Relaxed structures from a DFT study of the reaction P-O + NH3 → P-NH2 + H-O of one molecule with one P-O bond in phosphosilicate glass with one P to eight Si (modelled as Si32P4O74)

They can include metastable forms, forms that only their symmetry keeps from distorting, and reference structures, such as a clean host or a free molecule. Many lattices were held, and may come from another functional. Learned potentials proposed many of the starting structures, and made any amorphous part.

A cell of the film with the gas or its products, at a minimum along the reaction's path (3 H, 1 N, 74 O, 4 P and 32 Si atoms), relaxed in r2SCAN+rVV10:
114
Lattice="12.1253 0.0608 -0.2685 0.059 11.2453 0.1404 -0.2671 0.1407 11.6367" pbc="T T T"
O 10.137 8.447 -0.087
O 11.208 3.617 0.109
O 2.492 4.014 0.059
Si 11.102 7.187 0.085
O 3.144 10.456 0.098
Si 6.552 8.032 0.261
O 5.137 8.811 0.283
Si 9.169 9.683 0.327
O 5.514 0.124 0.586
O 7.225 2.106 0.568
O 7.73 9.045 0.707
Si 3.595 3.121 0.815
Si 4.513 10.165 0.888
O 1.017 0.159 1.287
O 6.381 6.772 1.256
O 11.101 6.632 1.619
O 9.723 10.494 1.588
O 2.878 1.959 1.67
O 4.398 4.089 1.824
Si 7.694 2.397 2.105
O 8.553 3.775 2.302
Si 1.654 1.173 2.378
O 4.252 9.977 2.462
O 1.794 6.516 2.566
O 8.625 1.252 2.735
Si 6.06 6.78 2.847
O 0.493 2.158 2.903
O 6.321 2.633 2.966
Si 5.307 3.885 3.131
P 10.665 6.973 3.072
Si 9.275 10.989 3.055
O 4.652 7.497 3.266
O 10.259 8.34 3.323
O 6.115 5.264 3.383
O 9.582 5.928 3.437
O 7.25 7.623 3.527
O 2.271 0.406 3.641
Si 9.309 4.321 3.618
O 8.029 10.172 3.649
O 10.756 3.656 3.808
P 1.27 5.975 3.798
Si 4.406 9.035 3.765
O 1.168 4.435 3.919
O 11.931 6.53 3.935
O 10.544 10.95 4.043
Si 0.164 3.144 4.114
O 4.344 3.64 4.405
Si 7.276 8.988 4.395
O 5.727 9.446 4.623
O 3.097 9.293 4.68
O 8.43 4.121 4.956
O 2.111 6.424 5.065
Si 2.302 10.667 5.051
O 0.778 10.336 5.439
Si 11.314 10.611 5.42
O 0.486 2.466 5.537
O 8.006 8.631 5.773
Si 4.569 3.874 5.982
O 3.018 0.167 6.12
H 10.336 6.099 6.056
O 10.989 0.692 6.172
O 6.119 4.153 6.292
Si 7.694 4.509 6.35
O 10.814 9.337 6.279
O 3.784 5.244 6.458
P 2.325 5.791 6.508
Si 11.828 1.994 6.581
O 7.939 6.08 6.635
O 3.923 2.621 6.731
H 11.767 5.768 6.771
O 1.305 4.819 6.88
N 10.923 6.338 6.852
Si 7.922 7.651 7.04
Si 3.847 1.063 7.159
O 10.803 3.086 7.181
O 5.353 0.538 7.358
O 2.413 7.065 7.392
O 8.277 3.595 7.553
H 10.434 6 7.679
O 6.522 7.936 7.765
Si 10.47 8.992 7.824
O 0.731 1.495 7.995
O 9.137 8.081 8.009
Si 9.62 3.084 8.279
O 7.731 11.196 8.378
O 3.165 0.996 8.631
O 10.211 10.428 8.551
O 11.66 8.394 8.74
Si 6.198 11.347 8.838
O 9.479 1.667 9.023
Si 2.819 7.243 8.987
O 4.354 7.6 9.035
Si 1.843 1.786 9.109
Si 5.777 8.311 9.122
O 2.123 3.364 9.209
Si 9.102 11.352 9.22
O 5.63 9.912 9.33
O 9.967 4.203 9.408
O 2.524 5.864 9.733
O 2.006 8.438 9.667
O 6.041 1.206 9.891
Si 1.749 4.553 10.217
O 0.144 4.857 10.168
Si 0.515 8.655 10.237
O 6.575 7.681 10.387
O 1.378 1.292 10.566
P 10.883 4.635 10.588
O 8.804 10.864 10.734
O 10.293 6.07 10.841
O 0.418 10.149 10.835
Si 5.676 1.596 11.421
O 4.404 2.614 11.417
O 0.186 7.633 11.465
Si 1.384 11.191 11.598

A cell of the film after the reaction (3 H, 1 N, 74 O, 4 P and 32 Si atoms), relaxed in r2SCAN+rVV10:
114
Lattice="12.1253 0.0608 -0.2685 0.059 11.2453 0.1404 -0.2671 0.1407 11.6367" pbc="T T T"
Si 5.777 1.318 -0.063
O 10.871 3.405 -0.064
Si 10.815 7.296 0.103
O 3.062 10.489 0.092
Si 9.053 9.738 0.305
O 2.265 3.76 0.363
Si 6.444 8.052 0.427
O 4.997 8.777 0.371
O 7.078 1.994 0.648
O 7.584 9.164 0.703
O 5.367 0.051 0.853
Si 3.478 2.945 1.014
Si 4.336 10.109 0.991
O 0.922 0.04 1.313
O 0.217 5.379 1.536
O 6.353 6.917 1.559
O 10.503 7.365 1.699
O 9.721 10.265 1.678
O 2.824 1.76 1.885
O 4.305 3.945 1.97
Si 7.597 2.266 2.167
O 8.461 3.634 2.305
Si 1.504 1.02 2.456
O 3.937 9.83 2.528
O 8.55 1.093 2.728
O 0.298 1.985 2.895
P 0.782 5.564 2.862
O 2.096 6.362 2.913
O 6.264 2.544 3.089
Si 6.001 6.769 3.123
Si 9.282 10.875 3.114
P 10.433 7.007 3.196
Si 5.246 3.799 3.262
O 9.451 5.816 3.269
O 6.021 5.205 3.472
O 11.874 6.431 3.545
Si 9.202 4.24 3.599
O 4.589 7.489 3.564
O 2.039 0.252 3.747
O 1.034 4.298 3.732
O 10.638 3.569 3.832
O 8.103 10.038 3.799
H 2.354 6.515 3.882
O 7.163 7.532 3.934
Si 4.337 9.075 3.892
Si 0.036 3.032 4.078
O 10.11 8.113 4.075
O 10.574 10.913 4.093
O 4.303 3.595 4.559
Si 7.215 9.005 4.606
O 5.699 9.618 4.57
O 8.312 4.066 4.935
O 3.118 9.343 4.942
Si 2.202 10.675 5.242
H 1.062 7.133 5.407
O 0.421 2.396 5.502
N 2.032 6.825 5.51
Si 11.254 10.608 5.533
H 2.601 7.661 5.665
O 0.722 10.21 5.673
Si 4.538 3.928 6.12
O 7.71 8.789 6.115
O 2.868 0.324 6.229
O 10.964 0.704 6.264
O 6.06 4.395 6.347
Si 7.668 4.577 6.333
O 10.652 9.402 6.419
O 8.117 6.121 6.506
Si 11.753 2.071 6.594
O 3.623 5.196 6.62
O 1.086 4.706 6.699
P 2.141 5.706 6.732
O 4.1 2.621 6.926
O 10.666 3.158 7.074
Si 7.923 7.582 7.166
Si 3.773 1.093 7.317
O 5.15 0.298 7.54
O 8.182 3.668 7.57
O 2.135 6.596 8.01
O 6.576 7.481 8.039
Si 10.369 9.106 7.978
O 0.623 1.711 8.08
O 9.18 8.012 8.083
Si 9.569 3.22 8.259
O 7.642 11.362 8.5
O 11.659 8.473 8.72
O 10.066 10.494 8.737
O 3.028 1.139 8.75
Si 6.113 11.199 8.968
O 9.453 1.816 9.053
Si 8.951 0.286 9.207
Si 1.718 1.952 9.222
O 4.275 7.511 9.156
O 9.989 4.421 9.277
Si 5.775 8.056 9.291
O 1.996 3.531 9.407
Si 2.771 7.081 9.422
O 5.808 9.67 9.389
O 1.945 8.347 9.946
O 5.801 0.973 10.065
Si 0.414 8.678 10.311
O 2.589 5.862 10.45
O 0.061 4.975 10.451
Si 1.634 4.57 10.594
P 10.725 4.653 10.643
O 6.438 7.472 10.647
O 1.255 1.371 10.653
O 0.346 10.215 10.778
O 8.71 11.111 10.891
O 10.084 6.034 11.065
O 9.603 8.662 11.228
O 4.245 2.484 11.55
O -0.08 7.753 11.55
Si 1.294 11.219 11.598

A cell of the film with the gas or its products, at a minimum along the reaction's path (3 H, 1 N, 74 O, 4 P and 32 Si atoms), relaxed in r2SCAN+rVV10:
114
Lattice="12.1253 0.0608 -0.2685 0.059 11.2453 0.1404 -0.2671 0.1407 11.6367" pbc="T T T"
Si 5.89 1.368 -0.102
O 11.479 3.655 0.149
O 2.571 4.079 0.06
O 3.174 10.496 0.22
O 5.08 8.765 0.348
Si 9.114 9.596 0.34
Si 11.257 7.354 0.365
Si 6.458 7.921 0.363
O 7.196 2.052 0.606
O 7.674 8.937 0.675
O 5.525 0.066 0.784
Si 3.549 3.121 0.889
Si 4.513 10.109 1.02
O 0.97 0.111 1.301
O 6.295 6.744 1.448
H 0.159 9.489 1.418
N 12.067 8.661 1.598
O 2.721 2.006 1.705
O 9.644 10.309 1.686
O 10.814 6.486 1.779
O 4.328 4.036 1.968
Si 7.627 2.304 2.157
H 0.814 8.168 2.203
Si 1.582 1.127 2.417
O 8.496 3.659 2.405
H 11.47 8.887 2.404
O 1.594 6.483 2.647
O 4.24 9.838 2.578
O 8.54 1.13 2.758
O 0.37 1.985 3.026
O 6.248 2.527 3.008
Si 6.009 6.697 3.036
Si 9.188 10.884 3.124
Si 5.269 3.796 3.247
P 10.484 6.786 3.256
O 6.095 5.163 3.511
O 4.591 7.389 3.481
O 2.293 0.335 3.619
O 10.129 8.158 3.6
O 9.417 5.762 3.681
O 7.19 7.534 3.736
Si 9.21 4.142 3.768
O 7.965 10.083 3.778
O 10.681 3.524 3.914
O 1.097 4.313 3.886
P 1.135 5.856 3.875
Si 4.366 8.949 3.92
O 11.801 6.339 4.074
O 10.492 10.888 4.076
Si 0.092 3.041 4.191
O 4.367 3.542 4.563
Si 7.228 8.916 4.572
O 3.032 9.257 4.787
O 5.674 9.377 4.788
O 8.334 3.82 5.085
O 2.041 6.281 5.091
Si 2.284 10.676 5.089
O 0.741 10.419 5.457
Si 11.28 10.666 5.466
O 0.478 2.456 5.637
O 7.97 8.608 5.955
O 3.004 0.205 6.129
Si 4.579 3.833 6.136
O 10.917 0.744 6.209
O 10.83 9.389 6.339
O 6.103 4.232 6.472
Si 7.716 4.413 6.472
O 8.163 5.965 6.545
O 3.653 5.122 6.571
P 2.204 5.71 6.578
Si 11.774 2.029 6.676
O 4.065 2.536 6.909
O 1.124 4.822 6.969
Si 8.12 7.483 7.098
Si 3.848 0.974 7.256
O 10.771 3.136 7.278
O 2.34 7.032 7.385
O 5.276 0.283 7.493
O 8.27 3.593 7.757
O 9.436 7.869 7.943
Si 10.543 9.046 7.892
O 6.82 7.593 8.012
O 0.651 1.491 8.098
O 7.694 0.142 8.32
Si 9.664 3.156 8.463
O 3.084 0.919 8.682
O 11.843 8.492 8.653
O 10.141 10.4 8.671
O 4.419 7.655 8.781
Si 2.902 7.232 8.93
Si 6.228 11.236 8.944
Si 9.048 0.176 9.2
O 9.586 1.705 9.186
Si 1.814 1.791 9.159
O 2.158 3.354 9.23
Si 5.892 8.117 9.186
O 5.955 9.717 9.424
O 10.043 4.288 9.562
O 2.707 5.838 9.691
O 2.142 8.413 9.696
O 5.904 1.05 10.01
Si 1.829 4.593 10.207
O 0.249 4.964 10.155
Si 0.633 8.624 10.228
O 6.368 7.39 10.549
O 1.388 1.323 10.638
P 11.033 4.755 10.698
O 0.516 10.124 10.843
O 8.757 10.886 10.835
O 10.481 6.149 11.055
O 0.277 7.587 11.401
O 9.848 8.563 11.507
O 4.363 2.535 11.551
Si 1.422 11.204 11.622

A cell of the film with the gas or its products, at a minimum along the reaction's path (3 H, 1 N, 74 O, 4 P and 32 Si atoms), relaxed in r2SCAN+rVV10:
114
Lattice="12.1253 0.0608 -0.2685 0.059 11.2453 0.1404 -0.2671 0.1407 11.6367" pbc="T T T"
Si 5.752 1.348 -0.06
O 4.53 2.427 -0.064
O 10.852 3.55 -0.101
Si 10.856 7.44 0.073
Si 9.063 9.862 0.25
O 2.287 3.885 0.254
Si 6.518 8.071 0.407
O 5.06 8.785 0.389
O 7.078 2.015 0.608
O 7.62 9.227 0.626
O 5.345 0.098 0.883
Si 3.453 3.054 0.974
Si 4.357 10.118 0.961
O 0.988 0.112 1.21
O 0.138 5.501 1.503
O 6.516 6.965 1.566
O 9.674 10.399 1.644
O 10.565 7.551 1.676
O 2.786 1.892 1.858
O 4.207 4.094 1.972
Si 7.556 2.335 2.132
O 8.435 3.693 2.246
Si 1.509 1.065 2.406
H 2.928 5.864 2.543
H 2.156 7.329 2.479
O 3.857 9.842 2.466
O 8.47 1.168 2.756
P 0.724 5.631 2.832
O 0.274 1.983 2.875
N 2.168 6.422 2.945
O 6.191 2.63 3.003
O 9.499 5.879 3.114
Si 6.054 6.828 3.098
Si 9.214 10.949 3.096
Si 5.201 3.891 3.238
P 10.442 7.105 3.151
O 6.026 5.264 3.426
O 4.615 7.551 3.383
Si 9.218 4.318 3.505
O 11.9 6.545 3.519
O 1.028 4.328 3.602
O 2.051 0.286 3.686
O 10.644 3.629 3.747
Si 4.276 9.089 3.838
O 8.047 10.082 3.773
Si 0.035 3.075 4.023
O 7.145 7.578 4
O 10.517 10.977 4.049
O 10.06 8.156 4.069
O 5.623 9.661 4.526
O 4.28 3.711 4.551
H 2.683 6.508 4.565
Si 7.15 9.079 4.613
O 3.018 9.311 4.835
O 8.353 4.181 4.855
Si 2.177 10.67 5.173
O 0.438 2.516 5.474
O 3.119 6.499 5.466
Si 11.207 10.706 5.487
O 0.67 10.328 5.622
Si 4.673 3.794 6.123
O 7.61 8.899 6.139
O 2.894 0.284 6.16
O 10.903 0.835 6.174
O 6.114 4.495 6.267
Si 7.719 4.685 6.258
O 1.139 5.072 6.331
O 8.165 6.229 6.43
O 10.589 9.521 6.383
Si 11.76 2.143 6.55
O 4.66 2.281 6.646
P 2.437 5.678 6.596
O 3.577 4.645 6.988
O 10.76 3.282 7.093
Si 7.896 7.655 7.136
Si 3.891 0.983 7.211
O 8.244 3.774 7.487
O 2.398 6.688 7.782
O 5.09 11.188 7.795
Si 10.309 9.223 7.94
O 0.635 1.677 8.006
O 6.578 7.425 8.033
O 9.124 8.13 8.064
Si 9.61 3.352 8.227
O 7.535 0.349 8.337
O 3.123 1.412 8.56
O 11.583 8.57 8.682
O 10.009 10.622 8.679
O 9.482 1.952 9.026
Si 6.138 11.165 9.014
Si 1.75 2.039 9.098
Si 8.927 0.438 9.163
O 9.973 4.572 9.246
O 4.315 7.701 9.22
O 1.856 3.635 9.288
Si 2.819 7.176 9.263
Si 5.87 8.047 9.319
O 6.152 9.63 9.506
O 1.905 8.399 9.745
O 5.706 0.948 10.075
Si 0.415 8.764 10.211
O 2.579 5.951 10.284
O 0.044 5.134 10.428
Si 1.606 4.683 10.486
O 1.413 1.422 10.553
P 10.708 4.805 10.612
O 6.475 7.395 10.671
O 0.401 10.308 10.668
O 8.695 11.242 10.845
O 10.077 6.19 11.039
O 9.672 8.822 11.187
O -0.03 7.871 11.503
Si 1.374 11.276 11.5
O 2.849 10.618 11.636

A cell of the film after the reaction (3 H, 1 N, 74 O, 4 P and 32 Si atoms), relaxed in r2SCAN+rVV10:
114
Lattice="12.1253 0.0608 -0.2685 0.059 11.2453 0.1404 -0.2671 0.1407 11.6367" pbc="T T T"
O 10.871 3.371 -0.127
Si 10.834 7.298 0.108
O 2.409 4.001 0.191
O 3.066 10.477 0.156
Si 9.103 9.758 0.27
Si 6.502 8.091 0.397
O 5.055 8.818 0.375
O 7.121 2.093 0.607
O 5.404 0.132 0.745
O 7.641 9.19 0.7
Si 3.521 3.094 0.91
Si 4.407 10.166 0.976
O 0.947 0.14 1.368
O 6.404 6.923 1.499
O 0.031 5.256 1.645
H 2.411 6.35 1.571
O 9.758 10.313 1.634
O 10.525 7.444 1.696
O 2.801 1.94 1.769
O 4.344 4.051 1.919
Si 7.641 2.339 2.132
O 8.535 3.682 2.31
Si 1.576 1.149 2.462
N 2.096 6.461 2.529
O 4.092 9.927 2.538
O 8.563 1.138 2.673
P 0.758 5.626 2.86
O 0.397 2.092 3.002
O 6.291 2.607 3.036
Si 6.054 6.801 3.067
Si 9.27 10.911 3.057
Si 5.271 3.854 3.223
H 2.839 6.571 3.208
P 10.479 7.087 3.2
O 9.54 5.86 3.273
O 6.059 5.25 3.451
O 11.944 6.589 3.542
O 4.622 7.521 3.471
Si 9.271 4.291 3.609
O 2.231 0.375 3.704
O 8.046 10.097 3.705
O 1.086 4.45 3.842
O 10.695 3.614 3.908
O 7.196 7.573 3.884
Si 4.377 9.096 3.881
O 10.544 10.924 4.044
O 10.083 8.183 4.061
Si 0.119 3.153 4.172
O 4.319 3.65 4.512
Si 7.251 9.038 4.575
O 5.705 9.581 4.657
O 8.337 4.137 4.915
O 3.075 9.322 4.852
O 2.188 6.753 5.247
Si 2.252 10.728 5.168
H 2.399 7.712 5.292
O 0.738 10.359 5.545
Si 11.264 10.674 5.466
O 0.522 2.538 5.606
O 7.835 8.83 6.047
O 10.924 0.805 6.132
Si 4.535 3.976 6.084
O 2.946 0.287 6.2
O 6.073 4.388 6.327
Si 7.677 4.609 6.318
O 10.757 9.467 6.405
O 8.098 6.157 6.535
Si 11.774 2.084 6.607
O 3.66 5.267 6.581
P 2.234 5.948 6.587
O 1.129 5.03 6.806
O 4.047 2.667 6.868
Si 7.971 7.649 7.138
O 10.755 3.203 7.151
Si 3.803 1.127 7.274
O 5.221 0.408 7.492
O 8.214 3.672 7.523
O 2.359 7.112 7.632
O 6.604 7.654 7.987
O 9.237 8.068 8.047
Si 10.433 9.158 7.952
O 0.594 1.519 8.073
Si 9.584 3.259 8.261
O 7.699 11.384 8.449
O 3.053 1.123 8.709
O 11.691 8.516 8.736
O 10.136 10.557 8.7
Si 6.168 11.299 8.928
O 9.468 1.856 9.054
Si 8.994 0.317 9.175
Si 1.697 1.854 9.187
Si 2.79 7.246 9.201
O 4.327 7.619 9.194
O 1.878 3.446 9.3
O 9.928 4.481 9.28
Si 5.818 8.181 9.268
O 5.814 9.795 9.402
O 1.965 8.409 9.932
O 5.886 1.115 9.995
O 2.49 5.869 9.956
Si 0.431 8.683 10.34
Si 1.604 4.6 10.381
O 0.029 5 10.421
P 10.703 4.664 10.632
O 6.513 7.565 10.595
O 1.29 1.326 10.65
O 8.736 11.119 10.847
O 0.333 10.186 10.908
O 10.069 6.032 11.104
O 9.662 8.684 11.198
Si 5.563 1.564 11.509
O 4.299 2.591 11.486
O -0.043 7.687 11.539
Si 1.303 11.219 11.665

A cell of the film with the gas or its products, at a minimum along the reaction's path (3 H, 1 N, 74 O, 4 P and 32 Si atoms), relaxed in r2SCAN+rVV10:
114
Lattice="11.4814 -0.0971 -0.2241 -0.0976 11.6864 0.1578 -0.2229 0.1594 11.5289" pbc="T T T"
O 10.371 3.405 -0.098
Si 5.183 1.02 0.005
O 9.063 8.331 -0.016
Si 3.51 8.144 0.139
O 7.799 3.607 0.299
Si 11.305 2.217 0.446
Si 9.219 4.401 0.443
O 10.426 0.893 0.704
O 2.231 0.143 1.035
O 8.361 10.837 0.986
O 4.29 7.044 1.089
P 5.862 7.019 1.067
O 3.06 9.372 1.052
O 1.382 5.048 1.207
O 6.484 8.324 1.249
O 10.626 10.271 1.218
O 0.429 8.143 1.264
H 7.987 1.897 1.417
O 5.389 1.048 1.618
P 9.631 11.456 1.778
O 9.479 4.832 1.964
N 8.394 1.279 2.122
O 0.447 2.825 2.101
Si 2.558 10.522 2.051
O 6.291 6.004 2.159
P 1.426 4.053 2.262
Si -0.027 9.29 2.314
O 2.808 3.331 2.431
H 7.633 0.813 2.614
H 8.897 1.827 2.822
O 1.313 9.991 2.914
Si 4.915 0.412 3.04
O 5.343 3.757 2.986
O 3.766 10.902 3.041
O 10.661 8.443 3.248
O 9.852 11.348 3.235
Si 6.207 5.033 3.465
Si 3.961 3.153 3.57
Si 9.246 4.856 3.561
O 1.042 4.589 3.689
O 4.208 1.599 3.897
O 7.689 4.57 3.855
O 6.107 11.502 3.96
O 10.14 3.657 4.192
O 9.668 6.252 4.214
Si 10.601 7.527 4.553
Si 0.224 3.764 4.847
O 5.489 5.698 4.759
O 0.841 2.272 4.938
O 3.518 4.013 4.856
O 3.091 6.7 5.101
O 7.809 9.875 5.215
O 0.546 7.093 5.29
Si 6.95 11.229 5.303
O 7.887 0.888 5.411
Si 4.039 5.44 5.461
O 9.968 8.401 5.74
O 2.051 9.091 5.864
O 10.4 0.994 5.961
Si 1.956 7.479 5.968
Si 0.506 1.33 6.229
O 0.38 4.467 6.296
Si 8.584 8.965 6.314
O 1.198 11.632 6.254
Si 8.947 1.392 6.512
O 6.013 11.1 6.633
O 7.66 7.695 6.713
O 8.744 2.969 6.758
Si 2.103 10.411 6.77
O 3.625 11.01 6.767
O 3.99 5.209 7.061
O 4.894 8.819 7.089
P 4.892 10.262 7.304
O 2.106 6.969 7.517
O 0.869 2.231 7.556
O 8.951 9.859 7.601
O 8.45 5.348 7.711
Si 0.536 3.818 7.799
O 8.769 0.677 7.96
Si 7.708 6.752 8.015
Si 8.987 3.876 8.08
Si 2.899 5.706 8.181
O 1.726 10.002 8.284
O 10.599 3.892 8.369
O 1.778 4.567 8.523
O 11.04 11.258 8.528
O 6.236 6.485 8.606
Si 9.437 11.02 8.601
O 4.997 10.715 8.792
O 8.569 7.555 9.111
O 8.112 3.256 9.314
Si 0.887 10.746 9.444
O 3.808 6.006 9.502
Si 5.391 5.827 9.798
O 1.923 0.223 9.894
O 5.739 4.256 9.923
O 9.133 10.707 10.131
O 10.888 7.245 10.259
Si 5.236 10.14 10.301
Si 6.918 3.275 10.414
Si 9.294 7.301 10.513
O 4.302 8.841 10.524
O 6.786 9.832 10.485
O 0.503 9.715 10.601
O 6.214 1.855 10.76
O 8.853 5.853 11.049
O 2.007 7.612 10.991
O 3.542 1.884 11.142
Si 2.083 1.162 11.192
O 0.839 2.206 11.199
O 5.918 6.476 11.22
Si 0.528 8.22 11.223
Si 8.212 9.964 11.23
O 4.762 11.313 11.289

A cell of the film with the gas or its products, at a minimum along the reaction's path (3 H, 1 N, 74 O, 4 P and 32 Si atoms), relaxed in r2SCAN+rVV10:
114
Lattice="11.4814 -0.0971 -0.2241 -0.0976 11.6864 0.1578 -0.2229 0.1594 11.5289" pbc="T T T"
O 9.081 8.296 -0.022
Si 11.299 2.231 0.302
O 7.797 3.455 0.262
Si 3.566 8.287 0.295
O 10.301 0.933 0.448
Si 9.172 4.31 0.427
O 8.434 10.812 0.879
O 2.193 0.295 1.028
O 6.627 8.465 1.094
O 3.128 9.602 1.07
O 1.457 4.931 1.172
P 5.934 7.181 1.154
O 4.383 7.306 1.343
O 5.495 1.114 1.356
O 0.488 8.321 1.458
O 10.757 10.469 1.582
P 9.636 11.528 1.592
O 0.462 2.713 1.989
O 9.442 4.635 1.967
Si 2.747 10.798 2.095
P 1.456 3.928 2.222
H 6.965 2.586 2.422
O 6.443 6.34 2.353
O 2.822 3.201 2.461
Si 0.206 9.457 2.557
O 9.367 0.391 2.738
H 7.881 1.292 2.914
O 5.284 4.101 2.885
O 3.985 11.289 2.93
Si 5.384 0.672 2.95
O 1.551 10.205 3.031
N 7.017 1.831 3.104
Si 4.05 3.252 3.539
Si 9.25 4.906 3.54
Si 6.225 5.245 3.539
O 1.031 4.473 3.628
O 10.89 8.73 3.557
O 4.548 1.779 3.874
O 7.69 4.698 3.918
O 9.708 6.404 3.898
O 6.177 11.216 3.912
H 7.146 2.242 4.027
O 10.135 3.814 4.335
Si 10.66 7.513 4.584
O 3.559 4.067 4.841
O 0.716 2.211 4.949
Si 0.236 3.753 4.861
O 5.52 5.787 4.888
O 8.053 9.773 5.144
O 3.089 6.707 5.153
O 0.549 6.925 5.277
Si 6.987 10.984 5.252
Si 4.051 5.467 5.521
O 7.751 0.69 5.595
O 9.982 8.131 5.899
O 1.843 9.019 5.888
O 10.321 0.866 5.972
Si 1.909 7.407 6.016
Si 0.422 1.279 6.256
O 0.558 4.443 6.285
O 1.171 11.608 6.295
Si 8.651 8.891 6.365
O 6.028 10.541 6.498
Si 8.883 1.283 6.57
O 3.616 10.827 6.63
O 8.69 2.879 6.726
O 7.59 7.764 6.843
Si 2.055 10.348 6.761
O 3.986 5.19 7.113
O 4.57 8.508 7.074
P 4.79 9.946 7.191
O 0.767 2.197 7.575
O 8.307 5.313 7.603
O 2.042 6.894 7.564
O 9.034 9.852 7.591
Si 0.549 3.809 7.794
Si 8.946 3.877 7.983
O 8.804 0.651 8.066
Si 7.734 6.751 8.088
O 10.56 3.973 8.242
Si 2.893 5.67 8.237
O 1.759 9.951 8.3
O 1.788 4.504 8.583
O 4.953 10.476 8.646
Si 9.497 10.985 8.626
O 11.093 11.229 8.551
O 6.317 6.632 8.844
O 8.827 7.411 9.087
O 8.139 3.29 9.265
O 3.81 6.017 9.544
Si 0.915 10.668 9.47
O 1.952 0.132 9.921
O 5.779 4.317 9.935
Si 5.385 5.877 9.914
O 9.218 10.593 10.139
Si 5.235 10.083 10.192
Si 6.923 3.255 10.333
O 6.811 9.82 10.325
O 6.183 1.832 10.454
O 10.963 7.112 10.597
Si 9.356 7.212 10.591
O 4.329 8.804 10.587
O 0.475 9.63 10.612
O 3.538 1.903 10.983
O 0.809 2.203 11.034
Si 2.086 1.191 11.123
O 8.742 5.826 11.127
O 4.769 11.325 11.076
Si 8.185 9.886 11.155
Si 4.972 1.191 11.321
O 10.174 3.617 11.337
O 2.066 7.655 11.261
O 5.805 6.423 11.416
Si 0.568 8.227 11.421

A cell of the film with the gas or its products, at a minimum along the reaction's path (3 H, 1 N, 74 O, 4 P and 32 Si atoms), relaxed in r2SCAN+rVV10:
114
Lattice="11.4814 -0.0971 -0.2241 -0.0976 11.6864 0.1578 -0.2229 0.1594 11.5289" pbc="T T T"
H 9.383 0.818 -0.026
Si 5.226 0.883 -0.003
O 5.653 5.916 0.017
O 7.872 3.463 0.256
Si 3.471 8.317 0.29
Si 9.181 4.411 0.424
Si 0.36 3.203 0.702
O 6.996 7.916 0.816
N 9.29 0.885 0.991
O 2.855 9.621 0.981
O 7.911 10.32 0.976
O 2.072 0.365 1.108
P 5.917 6.984 1.121
H 8.533 1.535 1.21
O 1.218 4.528 1.177
O 4.533 7.663 1.338
O 0.198 8.229 1.404
O 5.4 0.94 1.612
O 10.293 10.348 1.565
H 10.747 1.657 1.717
P 8.947 11.094 1.864
O 0.032 2.371 2.04
O 9.403 4.821 1.953
Si 2.388 10.714 2.063
Si 11.302 9.261 2.263
O 6.206 6.215 2.424
O 2.814 3.255 2.548
P 2.07 4.656 2.469
O 2.973 5.795 2.505
O 1.142 10.171 2.917
Si 4.907 0.348 3.05
O 5.371 3.817 3.05
O 3.597 10.995 3.062
O 8.585 11.235 3.264
O 10.627 8.623 3.548
Si 4.038 3.124 3.645
O 1.036 4.64 3.645
Si 9.221 4.871 3.555
Si 6.177 5.099 3.606
O 4.36 1.588 3.945
O 7.677 4.64 3.932
O 5.956 11.215 3.957
O 9.661 6.299 4.131
O 10.147 3.704 4.176
Si 10.525 7.519 4.716
Si 0.242 3.762 4.758
O 0.795 2.246 4.891
O 3.529 3.953 4.936
O 5.465 5.674 4.941
Si 6.902 11.097 5.236
O 7.749 0.807 5.345
O 3.023 6.657 5.253
O 7.758 9.74 5.342
O 0.467 7.064 5.424
Si 3.987 5.398 5.558
O 10.296 0.884 5.805
O 9.806 8.209 5.975
O 1.927 9.05 5.981
Si 1.884 7.436 6.101
Si 0.384 1.309 6.16
O 0.423 4.445 6.226
O 1.081 11.607 6.246
Si 8.855 1.293 6.39
Si 8.416 8.829 6.499
O 5.941 11.021 6.592
O 8.689 2.869 6.653
O 3.525 11.01 6.676
Si 2.005 10.421 6.804
O 7.41 7.61 6.86
O 4.728 8.802 7.123
O 3.918 5.134 7.155
P 4.776 10.257 7.244
O 0.633 2.196 7.523
O 8.012 5.118 7.627
Si 0.408 3.811 7.731
O 2.031 6.917 7.65
O 8.683 0.605 7.847
O 8.744 9.711 7.813
Si 8.835 3.777 7.978
Si 7.581 6.598 8.099
O 10.442 3.996 8.224
Si 2.802 5.606 8.251
O 1.662 10.107 8.349
O 1.648 4.482 8.54
O 4.817 10.766 8.731
Si 9.227 10.98 8.679
O 10.839 11.117 8.672
O 8.866 7.172 8.899
O 6.248 6.555 9.023
O 8.112 3.085 9.272
Si 0.747 10.702 9.536
O 3.707 5.837 9.582
O 5.756 4.137 9.907
O 1.649 0.249 10.032
Si 5.273 5.677 9.962
O 6.616 9.503 10.161
Si 5.108 10.048 10.157
O 8.737 10.9 10.214
Si 6.936 3.149 10.391
Si 9.376 7.143 10.411
O 10.984 6.98 10.488
O 4.064 8.855 10.47
O 0.447 9.556 10.622
O 6.247 1.733 10.754
O 3.593 1.722 11.079
O 8.643 5.885 11.092
O 9.003 8.532 11.125
Si 7.936 9.732 11.062
Si 2.035 1.27 11.214
O 1.032 2.541 11.161
O 10.256 3.817 11.335
O 4.899 11.169 11.287
O 1.994 7.544 11.422
Si 0.489 8.144 11.416
